Relaxed structures from a DFT study of these cases:
- an O vacancy with added 2 H near the interface of SiO2 on the polar faces of 4H-SiC
- an O vacancy near the interface of SiO2 on the polar faces of 4H-SiC

They can include metastable forms and reference structures, such as a clean host or a free molecule. Learned potentials proposed many of the starting structures, and made any amorphous part.

A periodic cell (C91H10O62Si120, charge +1, net moment 1 μB), relaxed in r2SCAN:
283
Lattice="11.0972 0 0 -0.4268 11.089 0 -0.8096 0.6209 25.9901" pbc="T T T"
C 4.066 4.626 0.487
C 4.936 1.627 0.629
C 3.179 7.621 0.614
C 10.856 0.104 0.743
C 7.966 1.034 0.715
C 1.892 2.375 0.743
C 0.978 5.296 0.709
C 6.165 6.855 0.682
C 8.286 9.015 0.689
C 2.323 10.553 0.742
C 10.02 3.044 0.762
C 7.04 3.882 0.758
C 9.188 6.058 0.807
C 0.191 8.281 0.788
C 5.311 9.808 0.768
Si 3.632 2.891 1.217
Si 2.761 5.847 1.15
Si 7.042 10.313 1.25
Si 6.602 2.167 1.327
Si 5.745 5.121 1.274
Si 7.86 7.311 1.339
Si 4.886 8.078 1.317
Si 1.903 8.812 1.327
Si 4.04 11.035 1.344
Si 1.465 0.655 1.36
Si 0.612 3.572 1.362
Si 8.744 4.308 1.374
Si -0.218 6.578 1.419
Si 9.992 9.491 1.36
Si 9.64 1.358 1.473
C 3.631 2.891 3.147
C 2.762 5.836 3.109
C 1.479 0.661 3.243
C 6.605 2.143 3.217
C 0.629 3.602 3.244
C 8.747 4.347 3.248
C 5.739 5.104 3.178
C 7.886 7.311 3.222
C 4.89 8.064 3.202
C 1.917 8.798 3.217
C 10.012 9.514 3.243
C 7.046 10.304 3.174
C 4.045 11.029 3.225
C 9.613 1.381 3.311
C -0.21 6.564 3.274
Si 6.183 0.422 3.841
Si 3.196 1.172 3.837
Si 5.321 3.379 3.823
Si 2.352 4.119 3.802
Si 7.449 5.585 3.836
Si 4.46 6.333 3.805
Si 1.509 7.065 3.833
Si 6.604 8.564 3.819
Si 3.619 9.299 3.847
Si 0.222 1.889 3.9
Si 8.309 2.624 3.871
Si 10.457 4.836 3.873
Si 9.594 7.797 3.87
Si 0.632 10.019 3.861
Si 8.738 10.744 3.878
C 6.186 0.41 5.738
C 3.2 1.167 5.745
C 5.328 3.374 5.729
C 2.359 4.119 5.719
C 7.457 5.587 5.731
C 4.47 6.336 5.714
C 1.51 7.066 5.734
C 6.606 8.558 5.723
C 3.624 9.297 5.746
C 0.217 1.891 5.779
C 8.312 2.624 5.756
C 10.458 4.842 5.756
C 9.601 7.8 5.756
C 0.639 10.023 5.759
C 8.741 10.748 5.763
Si 5.745 5.104 6.344
Si 7.881 7.319 6.343
Si 1.499 0.662 6.385
Si 9.596 1.389 6.367
Si 6.601 2.132 6.359
Si 3.629 2.886 6.369
Si 0.656 3.622 6.363
Si 8.744 4.354 6.355
Si 2.779 5.837 6.365
Si -0.2 6.571 6.355
Si 4.901 8.06 6.353
Si 1.925 8.792 6.371
Si 10.029 9.525 6.378
Si 7.032 10.271 6.376
Si 4.053 11.02 6.371
C 9.599 1.387 8.245
C 6.6 2.124 8.249
C 0.665 3.623 8.248
C 8.75 4.353 8.239
C 5.746 5.106 8.235
C -0.193 6.577 8.238
C 7.882 7.324 8.224
C 1.501 0.666 8.281
C 3.634 2.881 8.276
C 2.78 5.837 8.27
C 4.907 8.058 8.256
C 1.929 8.793 8.269
C 10.036 9.531 8.267
C 7.036 10.274 8.275
C 4.055 11.017 8.275
Si 10.06 3.104 8.835
Si 7.013 3.855 8.826
Si 9.183 6.108 8.814
Si 7.895 0.916 8.894
Si 4.903 1.647 8.926
Si 1.931 2.397 8.91
Si 4.054 4.604 8.906
Si 1.074 5.342 8.896
Si 6.185 6.825 8.873
Si 3.208 7.561 8.901
Si 0.222 8.296 8.886
Si 8.324 9.036 8.876
Si 5.328 9.78 8.902
Si 2.353 10.519 8.903
Si -0.641 11.262 8.891
C 10.073 3.094 10.701
C 7.007 3.847 10.683
C 9.185 6.114 10.673
C 7.903 0.922 10.812
C 1.931 2.405 10.824
C 4.061 4.606 10.823
C 1.075 5.339 10.814
C 6.189 6.825 10.783
C 3.214 7.563 10.817
C 0.223 8.29 10.786
C 8.332 9.031 10.772
C 5.333 9.78 10.817
C 2.354 10.521 10.8
C -0.642 11.27 10.791
C 4.903 1.648 10.868
Si 8.754 4.349 11.098
Si 1.499 0.673 11.402
Si 9.613 1.425 11.43
Si 6.628 2.161 11.443
Si 0.626 3.618 11.443
Si 5.793 5.085 11.388
Si 2.787 5.839 11.448
Si -0.231 6.557 11.387
Si 7.907 7.294 11.369
Si 4.92 8.056 11.439
Si 1.924 8.799 11.414
Si 10.045 9.537 11.377
Si 7.058 10.27 11.385
Si 3.622 2.897 11.495
Si 4.05 10.998 11.478
C 8.761 4.338 12.827
C 1.505 0.676 13.268
C 5.838 5.075 13.281
C -0.261 6.531 13.299
C 7.925 7.265 13.306
C 1.908 8.796 13.301
C 10.053 9.551 13.261
C 7.094 10.244 13.267
C 9.611 1.453 13.413
C 6.65 2.182 13.39
C 0.586 3.624 13.399
C 2.807 5.859 13.363
C 4.939 8.053 13.408
C 4.047 10.976 13.423
C 3.603 2.918 13.469
Si 7.656 5.419 13.81
Si 9.628 7.813 13.831
Si 6.682 8.527 13.849
Si 6.246 0.398 13.901
Si 8.385 2.875 13.882
Si 10.221 4.787 13.851
Si 4.574 6.289 13.933
Si 1.445 7.072 13.897
Si 0.652 10.049 13.887
Si 8.778 10.782 13.888
Si 3.185 1.149 13.975
Si 0.251 1.876 13.986
Si 5.364 3.408 13.975
Si 2.261 4.194 14.039
Si 3.577 9.219 14.043
C 8.75 4.399 15.157
H 1.271 7.161 15.342
O 9.536 7.937 15.481
O 0.676 10.22 15.54
O 8.779 10.558 15.544
O 2.969 1.028 15.614
O 5.501 3.625 15.616
O 1.969 4.492 15.65
O 4.812 6.176 15.57
O 7.004 8.661 15.649
O 0.436 1.671 15.652
O 3.392 8.952 15.678
H 5.516 0.942 15.841
H 6.396 9.3 16.12
Si 1.53 0.56 16.235
H 8.733 4.439 16.244
Si 8.658 9.083 16.167
Si 5.153 4.91 16.544
H 10.318 1.847 17.064
Si 2.36 5.142 17.09
O 2.446 6.757 17.08
Si 3.034 8.263 17.13
Si 6.013 0.88 17.207
O 7.313 1.823 17.334
O 3.832 4.557 17.407
O 5.961 10.352 17.442
O 6.211 5.286 17.701
O 8.828 9.027 17.73
O 1.63 0.435 17.838
O 9.895 1.582 17.892
O 4.445 8.236 17.925
O 1.985 9.106 18.022
O 4.813 1.357 18.163
O 1.418 4.643 18.304
Si 8.503 2.195 18.389
O 8.604 3.813 18.57
Si 5.548 9.204 18.572
O 8.865 6.535 18.701
Si 1.452 10.332 18.943
Si 8.377 8.057 18.961
O 6.766 8.227 18.966
O 2.844 2.662 19.296
Si 5.781 5.118 19.299
Si 4.405 2.31 19.412
O 5.354 3.582 19.545
Si 8.599 5.139 19.513
Si 1.749 3.78 19.651
H 4.74 6.055 19.708
O 0.043 10.054 19.67
O 8.086 1.435 19.759
O 5.043 10.017 19.836
O 2.529 10.598 20.148
O 0.381 3.091 20.169
O 7.13 5.338 20.164
O 9.013 8.645 20.301
O 4.661 1.387 20.704
O 9.691 4.955 20.678
Si 4.024 10.874 20.746
Si 10.073 9.744 20.847
O 2.343 4.702 20.867
Si 8.611 1.192 21.275
Si -0.627 3.677 21.31
O 9.244 11.052 21.31
O 9.405 2.541 21.708
O 1.022 6.743 21.766
O -0.256 9.07 22.097
O 7.301 0.91 22.194
Si 1.594 5.283 22.19
O 4.544 10.545 22.242
O 0.333 4.267 22.496
Si 0.169 7.677 22.779
Si 5.603 11.478 23.082
O 9.942 6.829 23.208
O 2.506 5.5 23.506
O 5.178 1.521 23.818
O 8.837 4.46 24.08
O 1.131 7.942 24.057
O 4.116 3.694 24.198
O 9.762 2.022 24.29
O 5.071 5.987 24.286
O 3.936 8.179 24.253
O 6.678 8.24 24.256
O 2.401 10.126 24.32
O 8.716 10.362 24.314
O 6.174 10.649 24.326
O 0.001 11.226 24.315
O 2.597 1.597 24.358
Si 9.583 5.881 24.464
Si 3.675 5.167 24.59
Si 4.061 2.2 24.736
Si 5.322 7.507 24.803
Si 2.448 8.57 24.76
Si 7.329 9.652 24.829
Si 1.498 11.319 24.891
Si 9.634 11.617 24.868
Si 8.801 3.117 25.024
O 7.444 2.14 25.304
O -0.094 5.669 25.267
O 8.537 6.756 25.348
H 1.002 3.007 25.637
H 6.263 4.492 25.654
H -0.636 8.856 25.683
H 4.466 10.439 25.667

A periodic cell (C91H10O62Si120, charge -1, net moment 1 μB), relaxed in r2SCAN:
283
Lattice="11.0972 0 0 -0.4268 11.089 0 -0.8096 0.6209 25.9901" pbc="T T T"
C 4.057 4.63 0.492
C 4.928 1.634 0.635
C 3.171 7.627 0.623
C 10.851 0.105 0.75
C 7.962 1.041 0.726
C 0.972 5.299 0.722
C 6.16 6.856 0.686
C 8.28 9.017 0.695
C 1.889 2.38 0.75
C 10.015 3.05 0.77
C 7.033 3.887 0.764
C 9.18 6.06 0.82
C 0.185 8.283 0.798
C 5.305 9.812 0.778
C 2.316 10.558 0.754
Si 3.628 2.895 1.231
Si 2.759 5.851 1.166
Si 6.592 2.173 1.337
Si 5.735 5.122 1.286
Si 4.882 8.079 1.33
Si 1.896 8.816 1.339
Si 7.038 10.314 1.266
Si 1.458 0.661 1.375
Si 0.607 3.571 1.377
Si 8.738 4.309 1.382
Si -0.225 6.581 1.434
Si 7.853 7.315 1.351
Si 9.986 9.494 1.371
Si 4.035 11.041 1.353
Si 9.64 1.361 1.485
C 2.761 5.833 3.118
C 6.6 2.141 3.223
C 3.625 2.89 3.159
C 5.736 5.102 3.186
C 7.882 7.309 3.231
C 4.887 8.063 3.211
C 1.914 8.795 3.225
C 7.044 10.299 3.183
C 4.044 11.029 3.232
C 1.477 0.658 3.254
C 9.609 1.38 3.32
C 0.626 3.601 3.253
C 8.743 4.343 3.254
C -0.214 6.564 3.283
C 10.009 9.513 3.253
Si 3.193 1.167 3.85
Si 5.318 3.375 3.83
Si 2.347 4.116 3.815
Si 7.446 5.581 3.846
Si 4.458 6.331 3.812
Si 1.508 7.058 3.846
Si 6.599 8.562 3.828
Si 6.183 0.416 3.852
Si 0.219 1.885 3.905
Si 8.305 2.617 3.882
Si 10.456 4.832 3.884
Si 9.591 7.794 3.879
Si 3.618 9.297 3.858
Si 0.631 10.016 3.872
Si 8.734 10.743 3.887
C 6.186 0.399 5.747
C 5.328 3.361 5.736
C 2.36 4.106 5.729
C 7.457 5.575 5.738
C 4.47 6.323 5.722
C 1.51 7.055 5.742
C 6.606 8.545 5.73
C 3.201 1.153 5.755
C 0.218 1.878 5.786
C 8.312 2.613 5.763
C 10.458 4.83 5.764
C 9.601 7.788 5.763
C 3.625 9.284 5.753
C 0.64 10.011 5.767
C 8.741 10.736 5.77
Si 1.501 0.65 6.398
Si 9.596 1.377 6.377
Si 6.603 2.12 6.372
Si 3.63 2.874 6.381
Si 0.658 3.61 6.375
Si 8.743 4.342 6.365
Si 5.747 5.091 6.356
Si 2.779 5.825 6.377
Si -0.198 6.559 6.365
Si 7.881 7.306 6.353
Si 4.902 8.048 6.365
Si 1.928 8.78 6.384
Si 10.031 9.514 6.387
Si 7.032 10.26 6.387
Si 4.055 11.007 6.384
C 8.754 4.341 8.246
C 5.751 5.096 8.244
C -0.187 6.567 8.244
C 7.887 7.311 8.23
C 1.508 0.655 8.291
C 9.603 1.377 8.252
C 6.603 2.114 8.259
C 3.639 2.872 8.287
C 0.669 3.613 8.256
C 2.786 5.827 8.28
C 4.912 8.048 8.264
C 1.936 8.784 8.28
C 10.042 9.521 8.271
C 7.04 10.262 8.281
C 4.06 11.008 8.286
Si 10.064 3.093 8.846
Si 7.018 3.844 8.841
Si 9.189 6.096 8.825
Si 7.9 0.905 8.904
Si 4.908 1.637 8.943
Si 1.937 2.387 8.923
Si 4.061 4.595 8.921
Si 1.079 5.332 8.907
Si 6.19 6.816 8.888
Si 3.216 7.551 8.916
Si 0.229 8.287 8.897
Si 8.331 9.024 8.882
Si 5.332 9.769 8.915
Si 2.362 10.51 8.921
Si -0.635 11.251 8.902
C 10.08 3.085 10.708
C 7.016 3.838 10.697
C 9.197 6.101 10.677
C 7.91 0.911 10.813
C 1.941 2.397 10.833
C 4.07 4.597 10.833
C 1.084 5.33 10.821
C 6.199 6.816 10.791
C 3.226 7.556 10.827
C 0.236 8.281 10.789
C 8.345 9.017 10.764
C 5.341 9.769 10.823
C 2.369 10.514 10.82
C -0.631 11.259 10.794
C 4.913 1.637 10.881
Si 8.764 4.341 11.114
Si 1.507 0.664 11.416
Si 9.621 1.413 11.439
Si 5.803 5.079 11.406
Si -0.224 6.549 11.4
Si 7.921 7.282 11.385
Si 1.934 8.788 11.428
Si 10.054 9.523 11.385
Si 7.075 10.246 11.387
Si 6.638 2.154 11.458
Si 3.633 2.889 11.511
Si 0.633 3.607 11.454
Si 2.797 5.831 11.459
Si 4.934 8.045 11.469
Si 4.066 10.988 11.502
C 8.773 4.322 12.841
C 7.109 10.216 13.232
C 1.519 0.662 13.277
C 5.848 5.064 13.297
C -0.247 6.519 13.306
C 7.944 7.246 13.286
C 1.922 8.786 13.309
C 10.068 9.536 13.256
C 9.619 1.435 13.407
C 6.661 2.163 13.405
C 0.594 3.609 13.404
C 2.815 5.846 13.37
C 4.954 8.038 13.422
C 3.612 2.908 13.485
C 4.084 10.969 13.469
Si 7.673 5.421 13.818
Si 6.31 0.363 13.92
Si 8.397 2.857 13.896
Si 10.234 4.779 13.863
Si 4.583 6.284 13.947
Si 1.455 7.061 13.904
Si 9.634 7.801 13.85
Si 6.711 8.507 13.94
Si 0.655 10.032 13.893
Si 8.779 10.755 13.888
Si 3.197 1.138 13.995
Si 0.25 1.86 13.98
Si 5.378 3.396 13.986
Si 2.265 4.186 14.046
Si 3.598 9.202 14.06
C 8.766 4.387 15.167
H 1.288 7.144 15.35
H 6.25 11.254 15.316
O 9.567 7.949 15.485
O 0.677 10.212 15.544
O 8.774 10.527 15.525
O 2.929 1.044 15.626
O 5.504 3.636 15.627
O 4.78 6.157 15.592
O 7.021 8.577 15.58
O 0.399 1.659 15.652
O 1.961 4.501 15.657
O 3.349 8.951 15.685
H 5.202 1.178 16.033
Si 8.518 9.029 16.112
Si 1.496 0.556 16.235
H 8.754 4.433 16.254
Si 5.129 4.897 16.566
H 10.206 1.832 17.012
Si 2.347 5.153 17.096
O 2.455 6.766 17.117
Si 3.022 8.287 17.144
Si 5.909 1.002 17.27
O 7.213 1.964 17.365
O 3.802 4.532 17.425
O 5.907 10.53 17.559
O 8.779 9.026 17.685
O 1.598 0.446 17.843
O 6.159 5.252 17.757
O 9.817 1.645 17.877
O 4.422 8.314 17.94
O 1.95 9.113 18.039
O 4.774 1.478 18.311
O 1.385 4.665 18.304
Si 8.433 2.26 18.394
O 8.566 3.868 18.637
Si 5.523 9.307 18.561
O 8.797 6.579 18.739
Si 8.322 8.12 18.936
Si 1.425 10.348 18.948
O 6.72 8.309 18.987
O 2.744 2.671 19.391
Si 5.698 5.183 19.351
Si 4.317 2.381 19.551
Si 8.524 5.201 19.562
O 5.193 3.7 19.739
Si 1.672 3.824 19.67
H 4.692 6.184 19.688
O 0.017 10.085 19.683
O 8.046 1.484 19.77
O 4.991 10.034 19.886
O 0.282 3.175 20.177
O 7.053 5.393 20.212
O 2.487 10.627 20.166
O 8.971 8.702 20.284
O 4.57 1.425 20.824
O 9.6 5.028 20.751
Si 10.032 9.782 20.843
Si 3.98 10.897 20.78
O 2.278 4.75 20.878
Si 8.571 1.229 21.278
Si -0.706 3.741 21.341
O 9.222 11.103 21.314
O 9.344 2.587 21.737
O 0.987 6.785 21.787
O -0.31 9.102 22.105
O 7.266 0.923 22.198
Si 1.548 5.321 22.211
O 4.507 10.552 22.279
O 0.281 4.311 22.52
Si 0.131 7.72 22.794
Si 5.576 11.486 23.096
O 9.916 6.86 23.232
O 2.477 5.521 23.519
O 5.171 1.535 23.846
O 8.836 4.468 24.087
O 1.103 7.982 24.066
O 4.081 3.702 24.193
O 9.76 2.028 24.3
O 5.051 5.992 24.285
O 3.918 8.181 24.262
O 6.66 8.248 24.258
O 2.401 10.139 24.332
O 8.703 10.369 24.317
O 6.165 10.658 24.333
O -0.007 11.225 24.326
O 2.581 1.604 24.366
Si 9.573 5.892 24.478
Si 3.652 5.176 24.599
Si 4.043 2.212 24.75
Si 5.307 7.511 24.812
Si 2.434 8.583 24.774
Si 7.317 9.659 24.838
Si 1.49 11.326 24.908
Si 9.627 11.621 24.88
Si 8.797 3.124 25.037
O 7.442 2.147 25.311
O -0.103 5.686 25.275
O 8.52 6.761 25.359
H 1 3.012 25.646
H 6.258 4.495 25.66
H -0.642 8.857 25.693
H 4.461 10.445 25.676

A periodic cell (C91H10O62Si120), relaxed in r2SCAN:
283
Lattice="11.0972 0 0 -0.4268 11.089 0 -0.8096 0.6209 25.9901" pbc="T T T"
C 4.057 4.626 0.497
C 4.927 1.63 0.64
C 3.171 7.619 0.623
C 7.962 1.032 0.723
C 0.97 5.296 0.719
C 6.157 6.852 0.688
C 8.279 9.012 0.696
C 10.85 0.102 0.752
C 1.886 2.374 0.753
C 10.016 3.042 0.773
C 7.034 3.88 0.765
C 9.18 6.056 0.821
C 0.185 8.279 0.798
C 5.305 9.807 0.777
C 2.316 10.552 0.754
Si 3.625 2.89 1.23
Si 2.754 5.846 1.163
Si 6.596 2.165 1.334
Si 5.738 5.119 1.281
Si 7.853 7.309 1.349
Si 4.88 8.076 1.325
Si 1.897 8.809 1.339
Si 7.037 10.31 1.258
Si 1.459 0.653 1.372
Si 0.607 3.571 1.373
Si 8.739 4.305 1.385
Si -0.224 6.576 1.432
Si 9.986 9.489 1.369
Si 4.035 11.034 1.353
Si 9.635 1.355 1.482
C 2.759 5.832 3.118
C 6.602 2.139 3.224
C 3.627 2.888 3.157
C 5.736 5.099 3.184
C 7.882 7.307 3.23
C 4.887 8.06 3.21
C 1.914 8.794 3.226
C 7.043 10.3 3.181
C 4.043 11.025 3.233
C 1.476 0.657 3.252
C 9.611 1.376 3.319
C 0.627 3.598 3.253
C 8.744 4.342 3.256
C -0.212 6.56 3.284
C 10.01 9.509 3.25
Si 3.194 1.167 3.849
Si 5.319 3.375 3.833
Si 2.35 4.114 3.814
Si 7.447 5.58 3.846
Si 4.459 6.329 3.815
Si 1.508 7.06 3.845
Si 6.601 8.56 3.829
Si 6.181 0.417 3.851
Si 0.22 1.884 3.911
Si 8.307 2.619 3.881
Si 10.455 4.831 3.885
Si 9.591 7.792 3.88
Si 3.617 9.295 3.858
Si 0.63 10.015 3.872
Si 8.737 10.739 3.888
C 6.187 0.404 5.745
C 5.33 3.367 5.736
C 2.36 4.112 5.728
C 7.458 5.58 5.737
C 4.471 6.329 5.722
C 1.512 7.06 5.742
C 6.607 8.551 5.729
C 3.202 1.16 5.753
C 0.219 1.883 5.787
C 8.313 2.616 5.762
C 10.46 4.835 5.763
C 9.602 7.793 5.762
C 3.626 9.291 5.753
C 0.641 10.017 5.766
C 8.742 10.741 5.769
Si 1.502 0.655 6.398
Si 9.598 1.381 6.378
Si 6.602 2.124 6.371
Si 3.631 2.879 6.382
Si 0.658 3.615 6.376
Si 8.745 4.346 6.366
Si 5.747 5.096 6.356
Si 2.782 5.83 6.378
Si -0.198 6.564 6.365
Si 7.882 7.31 6.353
Si 4.903 8.052 6.365
Si 1.928 8.786 6.385
Si 10.032 9.518 6.388
Si 7.033 10.264 6.387
Si 4.056 11.014 6.384
C 9.604 1.377 8.249
C 8.754 4.342 8.243
C 5.751 5.097 8.242
C -0.186 6.567 8.242
C 7.887 7.312 8.227
C 1.507 0.656 8.29
C 6.604 2.115 8.256
C 3.639 2.872 8.285
C 0.67 3.614 8.255
C 2.785 5.828 8.278
C 4.912 8.049 8.261
C 1.936 8.785 8.277
C 10.043 9.521 8.269
C 7.04 10.264 8.279
C 4.061 11.009 8.283
Si 10.065 3.093 8.845
Si 7.018 3.845 8.839
Si 9.19 6.098 8.823
Si 7.9 0.906 8.905
Si 4.909 1.638 8.942
Si 1.937 2.387 8.924
Si 4.06 4.594 8.921
Si 1.08 5.333 8.909
Si 6.19 6.816 8.888
Si 3.216 7.552 8.917
Si 0.228 8.286 8.896
Si 8.331 9.024 8.882
Si 5.332 9.769 8.916
Si 2.362 10.51 8.92
Si -0.636 11.251 8.902
C 10.081 3.081 10.705
C 7.015 3.835 10.693
C 9.197 6.1 10.672
C 7.909 0.908 10.81
C 1.94 2.395 10.832
C 4.069 4.594 10.832
C 1.084 5.328 10.819
C 6.198 6.814 10.789
C 3.225 7.553 10.825
C 0.234 8.278 10.787
C 8.345 9.014 10.763
C 5.34 9.766 10.821
C 2.368 10.512 10.816
C -0.632 11.258 10.793
C 4.912 1.636 10.881
Si 8.764 4.338 11.107
Si 1.507 0.661 11.416
Si 9.618 1.41 11.439
Si 5.802 5.078 11.404
Si -0.223 6.546 11.399
Si 7.92 7.28 11.383
Si 1.934 8.786 11.428
Si 10.053 9.522 11.385
Si 7.073 10.244 11.386
Si 6.64 2.149 11.457
Si 3.631 2.887 11.513
Si 0.633 3.607 11.453
Si 2.796 5.83 11.461
Si 4.933 8.044 11.47
Si 4.066 10.985 11.504
C 8.774 4.324 12.832
C 7.108 10.216 13.228
C 1.517 0.664 13.274
C 5.848 5.065 13.293
C -0.248 6.52 13.305
C 7.943 7.246 13.283
C 1.92 8.788 13.307
C 10.067 9.535 13.253
C 9.617 1.435 13.406
C 6.661 2.163 13.403
C 0.593 3.61 13.402
C 2.816 5.848 13.368
C 4.954 8.039 13.42
C 3.612 2.91 13.484
C 4.082 10.97 13.465
Si 7.673 5.42 13.81
Si 6.308 0.363 13.918
Si 8.397 2.862 13.885
Si 10.232 4.779 13.856
Si 4.584 6.285 13.949
Si 1.456 7.064 13.905
Si 9.633 7.801 13.854
Si 6.71 8.508 13.941
Si 0.654 10.034 13.894
Si 8.778 10.753 13.888
Si 3.196 1.139 13.997
Si 0.249 1.861 13.984
Si 5.378 3.397 13.991
Si 2.264 4.189 14.049
Si 3.595 9.203 14.061
C 8.764 4.388 15.159
H 1.287 7.148 15.35
H 6.244 11.25 15.313
O 9.564 7.951 15.485
O 0.675 10.215 15.542
O 8.771 10.529 15.522
O 2.929 1.044 15.625
O 5.51 3.641 15.625
O 4.786 6.159 15.59
O 7.021 8.579 15.577
O 0.4 1.661 15.651
O 1.949 4.509 15.653
O 3.346 8.95 15.681
H 5.212 1.187 16.035
Si 8.516 9.032 16.116
Si 1.496 0.557 16.239
H 8.75 4.432 16.246
Si 5.129 4.899 16.569
H 10.21 1.839 17.022
Si 2.343 5.156 17.097
O 2.457 6.768 17.112
Si 3.021 8.29 17.146
Si 5.912 1.008 17.277
O 7.217 1.97 17.365
O 3.798 4.528 17.415
O 5.909 10.536 17.557
O 8.78 9.03 17.686
O 1.596 0.448 17.844
O 6.157 5.255 17.759
O 9.819 1.646 17.884
O 4.422 8.321 17.936
O 1.948 9.116 18.037
O 4.774 1.483 18.315
O 1.385 4.668 18.306
Si 8.435 2.266 18.397
O 8.572 3.875 18.637
Si 5.524 9.312 18.56
O 8.799 6.584 18.741
Si 8.321 8.123 18.939
O 6.72 8.312 18.984
Si 1.425 10.35 18.95
O 2.743 2.672 19.393
Si 5.699 5.188 19.356
Si 4.317 2.385 19.556
Si 8.526 5.206 19.563
O 5.19 3.706 19.742
Si 1.671 3.825 19.671
H 4.693 6.19 19.69
O 0.016 10.088 19.686
O 8.046 1.492 19.774
O 4.993 10.038 19.886
O 0.281 3.178 20.181
O 7.055 5.397 20.213
O 2.487 10.629 20.166
O 8.968 8.709 20.287
O 4.571 1.427 20.829
O 9.599 5.033 20.755
Si 10.03 9.787 20.844
Si 3.98 10.9 20.778
O 2.277 4.751 20.881
Si 8.573 1.234 21.28
Si -0.707 3.745 21.343
O 9.224 11.108 21.321
O 9.343 2.591 21.746
O 0.988 6.789 21.791
O -0.314 9.106 22.109
O 7.27 0.924 22.205
Si 1.545 5.322 22.211
O 4.505 10.552 22.28
O 0.278 4.317 22.526
Si 0.128 7.723 22.792
Si 5.577 11.483 23.092
O 9.913 6.86 23.234
O 2.475 5.523 23.524
O 5.177 1.529 23.857
O 8.829 4.465 24.096
O 1.095 7.982 24.072
O 4.078 3.698 24.2
O 9.768 2.026 24.304
O 5.054 5.984 24.294
O 3.917 8.17 24.263
O 6.663 8.24 24.264
O 2.407 10.133 24.34
O 8.706 10.363 24.325
O 6.164 10.652 24.334
O -0.005 11.216 24.329
O 2.582 1.599 24.373
Si 9.573 5.889 24.475
Si 3.65 5.174 24.595
Si 4.044 2.207 24.748
Si 5.308 7.505 24.808
Si 2.433 8.575 24.769
Si 7.316 9.655 24.834
Si 1.491 11.319 24.904
Si 9.628 11.616 24.877
Si 8.8 3.118 25.034
O 7.447 2.137 25.314
O -0.104 5.676 25.277
O 8.522 6.756 25.364
H 0.997 3.005 25.648
H 6.258 4.49 25.66
H -0.64 8.853 25.694
H 4.461 10.439 25.675
